Relaxed structures from a DFT study of these cases:
- tetrakis(dimethylamido)hafnium adsorbed on a full inhibitor layer of 3-hexyne (bound by hexyne + H* → C6H11*; 2.7 per nm²) on amorphous TiO2 with 4.1 OH per nm²
- the reaction O-[C6H11]* + Hf(NMe2)4 → O-Hf(NMe2)3* + [C6H11]NMe2 (Hf(NMe2)4 = tetrakis(dimethylamido)hafnium) at a full inhibitor layer of 3-hexyne (bound by hexyne + H* → C6H11*; 2.7 per nm²) on amorphous TiO2 with 4.1 OH per nm²
- the reaction O-H* + Hf(NMe2)4 → O-Hf(NMe2)3* + HNMe2 (Hf(NMe2)4 = tetrakis(dimethylamido)hafnium) at a full inhibitor layer of 3-hexyne (bound by hexyne + H* → C6H11*; 2.7 per nm²) on amorphous TiO2 with 4.1 OH per nm²
- tetrakis(dimethylamido)hafnium adsorbed on a full inhibitor layer of 3-hexyne (bound by hexyne + H* → C6H11*; 2.7 per nm²), less one molecule per cell, on amorphous TiO2 with 4.1 OH per nm²
- the reaction O-H* + Hf(NMe2)4 → O-Hf(NMe2)3* + HNMe2 (Hf(NMe2)4 = tetrakis(dimethylamido)hafnium) at a full inhibitor layer of 3-hexyne (bound by hexyne + H* → C6H11*; 2.7 per nm²), less one molecule per cell, on amorphous TiO2 with 4.1 OH per nm²
- the reaction O-[C6H11]* + Hf(NMe2)4 → O-Hf(NMe2)3* + [C6H11]NMe2 (Hf(NMe2)4 = tetrakis(dimethylamido)hafnium) at a full inhibitor layer of 3-hexyne (bound by hexyne + H* → C6H11*; 2.7 per nm²), less one molecule per cell, on amorphous TiO2 with 4.1 OH per nm²

They can include metastable forms and reference structures, such as a clean host or a free molecule. Learned potentials proposed many of the starting structures, and made any amorphous part.

A slab (C26H60HfN4O75Ti36), relaxed in r2SCAN+rVV10 with the first 47 atoms held:
202
Lattice="13 0 0 -6.5 11.2583 0 0 0 32.5" pbc="T T F"
O 7.145 3.862 6
O -3.152 5.491 6.403
O 4.19 3.112 6.476
O 3.922 0.177 6.751
Ti 8.773 4.061 6.781
O -2.293 8.465 6.923
O 9.6 2.466 7.042
Ti 5.65 3.967 7.07
Ti -2.344 6.75 7.476
Ti 3.905 1.723 7.724
O 5.365 5.664 7.66
Ti -2.189 10.043 7.885
O -0.652 6.258 7.987
Ti 9.406 1.253 8.396
O 8.118 4.448 8.43
O 4.618 8.38 8.356
O 4.009 11.092 8.418
O 5.609 2.754 8.466
O 7.615 0.843 8.588
O 2.293 1.978 8.579
O -0.467 9.516 8.633
O -3.709 9.711 8.83
Ti 5.281 6.845 9.042
O 4.681 0.531 9.054
O -3.212 6.684 9.059
O 7.301 7.459 9.077
O 1.489 4.777 9.332
O 6.505 10.214 9.358
Ti 4.756 9.804 9.48
Ti 6.247 1.338 9.596
Ti 8.244 5.801 9.605
Ti 0.101 5.889 9.558
Ti -5.105 9.102 9.731
O 9.809 2.031 9.945
O 3.756 6.204 9.909
Ti 1.299 1.832 10.098
Ti 0.307 9.35 10.187
O 2.165 9.78 10.227
O -0.526 1.768 10.281
O 6.402 5.481 10.282
O 0.693 7.411 10.531
Ti 2.87 4.807 10.566
O -1.097 5.112 10.661
O 4.293 3.589 10.766
O 5.373 8.192 10.752
O -0.17 11.157 10.923
O 1.778 0.325 10.963
O 6.778 2.577 11.059
O 8.902 5.028 11.15
Ti 10.988 1.414 11.199
O 1.814 3.079 11.34
O -1.383 8.987 11.269
O 4.385 10.715 11.277
O -4.385 8.765 11.43
Ti 5.803 4.267 11.458
Ti -2.456 4.94 11.833
Ti 2.658 10.138 11.968
O 10.711 3.047 12.135
O 1.959 5.514 12.103
O 8.764 0.72 12.158
Ti 1.507 7.294 12.297
Ti 5.079 7.491 12.349
Ti -2.829 8.576 12.329
O 4.69 5.577 12.433
O 3.119 8.111 12.374
O 0.929 9.359 12.434
O -2.454 6.758 12.518
Ti -0.755 10.438 12.611
Ti 2.135 0.077 12.72
Ti 7.453 1.872 12.675
O -2.7 10.624 12.725
O 6.807 6.986 12.951
O 11.884 1.164 13.117
Ti 1.865 3.39 13.21
O 6.387 3.861 13.298
O 6.252 0.765 13.451
O 5.422 8.94 13.48
O 2.124 1.634 13.586
O -5.623 10.334 13.576
O -2.258 4.729 13.791
Ti -1.467 2.983 13.877
O 0.238 3.681 13.92
O 0.476 6.895 13.857
O -1.188 9.154 13.938
H 0.214 5.965 13.96
O -3.784 8.189 14.045
Ti 7.31 8.365 13.977
Ti 5.383 10.77 13.965
O 8.436 2.588 14.113
O 3.468 10.459 14.051
O 3.238 3.995 14.236
Ti 4.785 4.907 14.265
Ti -2.973 6.426 14.405
H 7.133 0.37 14.899
O 4.428 6.556 14.912
Ti 7.519 4.107 15.047
O 8.482 5.618 15.005
Ti -0.415 8.254 15.276
O 10.835 2.387 15.413
O 1.369 8.823 15.384
O 7.884 0.33 15.52
O -1.677 6.861 15.512
H 1.781 0.059 15.651
O 5.888 4.451 15.704
O 6.769 8.117 15.661
Ti 2.669 9.993 15.678
O 5.795 11.012 15.69
Ti 9.102 1.831 15.783
H 4.598 0.299 15.874
H 0.522 2.274 16.101
H 2.053 5.877 16.213
H 2.262 2.341 16.35
H -0.115 4.73 16.28
Ti 5.127 7.583 16.297
H 5.838 1.379 16.538
O 8.231 3.161 16.532
O 3.912 8.929 16.481
C 1.405 0.366 16.629
C 1.339 1.887 16.71
C 4.91 0.852 16.764
H -3.847 7.596 16.753
O -0.853 9.198 16.778
C 6.554 11.013 16.821
O 9.746 0.325 16.894
H 4.151 1.605 16.979
H 2.295 4.379 17.079
C 1.8 5.349 17.142
H 10.67 0.325 17.18
C 0.282 5.158 17.202
H -2.905 5.169 17.272
H -0.224 6.111 17.374
H -4.401 11.227 17.37
H 1.162 2.21 17.738
C -0.436 10.062 17.719
C -4.007 7.597 17.836
O 5.472 6.868 17.873
H 5.923 3.711 17.992
H -0.002 4.504 18.029
H 8.182 8.315 18.024
H 5.068 10.102 17.976
C 6.054 10.557 17.982
C -1.403 11.182 17.963
H 1.29 8.987 18.139
H 2.172 7.217 18.192
H -2.364 10.722 18.226
C 9.76 5.353 18.301
C 2.297 6.148 18.302
H -3.091 7.992 18.302
N 8.658 6.284 18.355
C 0.732 9.891 18.364
H 3.306 3.726 18.742
H 9.464 4.396 18.734
H 5.422 0.499 18.829
H 7.049 2.593 18.764
H -2.373 5.74 18.857
C 6.225 3.294 18.958
H 7.68 0.603 19.069
Hf 6.848 6.225 19.209
H -5.258 11.015 19.229
H 3.684 8.215 19.261
C 6.726 10.622 19.314
H 5.377 2.714 19.35
C 2.838 5.671 19.437
C 1.289 10.824 19.401
H 2.368 10.657 19.469
H 0.955 3.568 19.618
C 3.035 4.198 19.689
H 6.811 9.606 19.721
H -0.657 1.249 19.95
N 6.623 4.335 19.884
H 2.137 8.246 20.141
C 3.193 7.947 20.198
C 12.425 0.218 20.301
C 1.824 3.46 20.268
H 3.902 4.072 20.343
H 2.038 2.393 20.367
N 3.342 6.525 20.445
H 4.911 11.084 20.419
H -3.741 7.841 20.489
C 0.666 10.677 20.792
H -0.4 10.913 20.771
N 7.247 7.363 20.857
H 3.661 8.498 21.015
H 7.749 3.058 21.134
C 6.936 3.798 21.19
C -4.511 7.998 21.243
H 0.766 9.657 21.166
H -0.102 0.229 21.285
H 1.539 3.838 21.251
H -4.636 9.084 21.387
H 7.646 0.092 21.507
H 6.067 3.285 21.633
H 5.333 6.989 21.608
C 2.916 6.186 21.8
H 7.247 4.593 21.87
H 1.83 6.311 21.931
C 6.241 7.529 21.884
H 3.181 5.16 22.044
H 5.977 8.588 22.04
H -4.141 7.593 22.196
H 3.42 6.843 22.509
H 6.588 7.137 22.852

A slab (C18H43HfN3O75Ti36), relaxed in r2SCAN+rVV10 with the first 47 atoms held:
176
Lattice="13 0 0 -6.5 11.2583 0 0 0 32.5" pbc="T T F"
O 7.145 3.862 6
O -3.152 5.491 6.403
O 4.19 3.112 6.476
O 3.922 0.177 6.751
Ti 8.773 4.061 6.781
O -2.293 8.465 6.923
O 9.6 2.466 7.042
Ti 5.65 3.967 7.07
Ti -2.344 6.75 7.476
Ti 3.905 1.723 7.724
O 5.365 5.664 7.66
Ti -2.189 10.043 7.885
O -0.652 6.258 7.987
Ti 9.406 1.253 8.396
O 8.118 4.448 8.43
O 4.618 8.38 8.356
O 4.009 11.092 8.418
O 5.609 2.754 8.466
O 7.615 0.843 8.588
O 2.293 1.978 8.579
O -0.467 9.516 8.633
O -3.709 9.711 8.83
Ti 5.281 6.845 9.042
O 4.681 0.531 9.054
O -3.212 6.684 9.059
O 7.301 7.459 9.077
O 1.489 4.777 9.332
O 6.505 10.214 9.358
Ti 4.756 9.804 9.48
Ti 6.247 1.338 9.596
Ti 8.244 5.801 9.605
Ti 0.101 5.889 9.558
Ti -5.105 9.102 9.731
O 9.809 2.031 9.945
O 3.756 6.204 9.909
Ti 1.299 1.832 10.098
Ti 0.307 9.35 10.187
O 2.165 9.78 10.227
O -0.526 1.768 10.281
O 6.402 5.481 10.282
O 0.693 7.411 10.531
Ti 2.87 4.807 10.566
O -1.097 5.112 10.661
O 4.293 3.589 10.766
O 5.373 8.192 10.752
O -0.17 11.157 10.923
O 1.778 0.325 10.963
O 6.782 2.575 11.061
Ti 10.989 1.419 11.199
O 8.899 5.033 11.153
O 1.808 3.08 11.343
O -1.388 8.986 11.267
O 4.385 10.72 11.277
Ti 5.804 4.265 11.449
O -4.386 8.765 11.432
Ti -2.457 4.943 11.833
Ti 2.661 10.14 11.965
O 10.707 3.05 12.139
O 1.961 5.52 12.099
O 8.76 0.725 12.157
Ti 1.516 7.299 12.291
Ti -2.83 8.574 12.332
O 4.689 5.588 12.391
Ti 5.082 7.504 12.365
O 3.124 8.129 12.364
O 0.925 9.357 12.428
O -2.448 6.759 12.525
Ti -0.756 10.43 12.613
Ti 2.139 0.073 12.723
Ti 7.451 1.867 12.675
O -2.701 10.619 12.727
O 6.807 6.994 12.975
O 11.898 1.176 13.111
Ti 1.86 3.387 13.214
O 6.356 3.877 13.302
O 6.242 0.762 13.449
O 5.435 8.957 13.501
O 2.137 1.636 13.585
O -5.601 10.339 13.61
O -2.249 4.734 13.785
O 0.482 6.876 13.844
Ti -1.469 2.987 13.881
O 0.241 3.677 13.942
H 0.218 5.945 13.936
O -1.196 9.138 13.935
Ti 7.318 8.368 14.01
O 3.47 10.492 14.038
Ti 5.39 10.792 13.971
O 8.41 2.613 14.111
O -3.778 8.178 14.061
O 3.235 4.007 14.228
Ti 4.768 4.937 14.22
Ti -2.948 6.425 14.423
O 4.366 6.631 14.754
H 7.104 0.393 14.89
Ti 7.494 4.143 15.043
O 8.512 5.616 15.026
Ti -0.389 8.224 15.247
O 1.382 8.837 15.308
O 10.797 2.415 15.409
O 7.857 0.353 15.511
O -1.633 6.814 15.532
H 1.667 0.59 15.66
O 5.874 4.583 15.68
O 6.76 8.09 15.688
Ti 2.647 10.03 15.651
O 5.808 11.099 15.677
Ti 9.064 1.861 15.787
H 4.613 0.128 16.074
Ti 5.052 7.597 16.176
H 0.353 2.637 16.442
O 3.921 8.989 16.43
O 8.161 3.179 16.532
C 1.315 0.702 16.685
H 5.835 1.266 16.668
H 2.083 2.73 16.776
O -0.78 9.124 16.781
C 6.531 11.198 16.825
O 9.721 0.357 16.882
C 4.952 0.691 16.947
C 1.166 2.188 17.015
H -3.739 7.629 17.05
H 10.642 0.356 17.182
H 4.168 1.4 17.216
H 2.069 0.247 17.33
H 9.953 5.235 17.52
O 5.181 6.75 17.721
C -0.294 9.902 17.762
H 5.666 3.668 17.885
H 5.135 10.1 17.931
H 1.395 8.716 18.019
C 6.059 10.67 17.967
H 0.944 2.333 18.074
C -4.103 7.648 18.086
H 8.07 8.369 18.115
C -1.24 11.013 18.117
C 0.896 9.631 18.333
H -2.172 10.533 18.445
C 9.548 5.375 18.532
N 8.468 6.338 18.543
H -3.287 8.041 18.712
H 6.569 2.481 18.828
C 5.819 3.283 18.897
H 9.195 4.408 18.891
H 5.643 0.318 18.968
Hf 6.532 6.2 19.09
H 1.188 -0.001 19.234
H 4.873 2.829 19.231
H -2.619 5.707 19.17
H 2.598 10.499 19.25
C 6.694 10.81 19.311
H 7.627 0.134 19.533
C 1.53 10.379 19.462
H 6.827 9.81 19.739
N 6.249 4.332 19.8
H -0.783 1.407 19.892
C 12.327 0.385 20.26
H 4.825 11.215 20.348
H 4.306 7.431 20.421
N 6.396 7.423 20.699
H 1.784 8.649 20.75
C 1.362 9.655 20.8
C 5.06 7.8 21.125
H 0.305 9.556 21.054
H 7.18 3.055 21.196
C 6.42 3.849 21.151
H 8.407 7.64 21.227
H 4.944 8.893 21.178
H -0.236 0.425 21.26
H 5.486 3.427 21.553
C 7.416 7.896 21.606
H 1.865 10.192 21.608
H 7.37 8.988 21.738
H 6.737 4.658 21.812
H 4.815 7.395 22.118
H 7.307 7.451 22.607
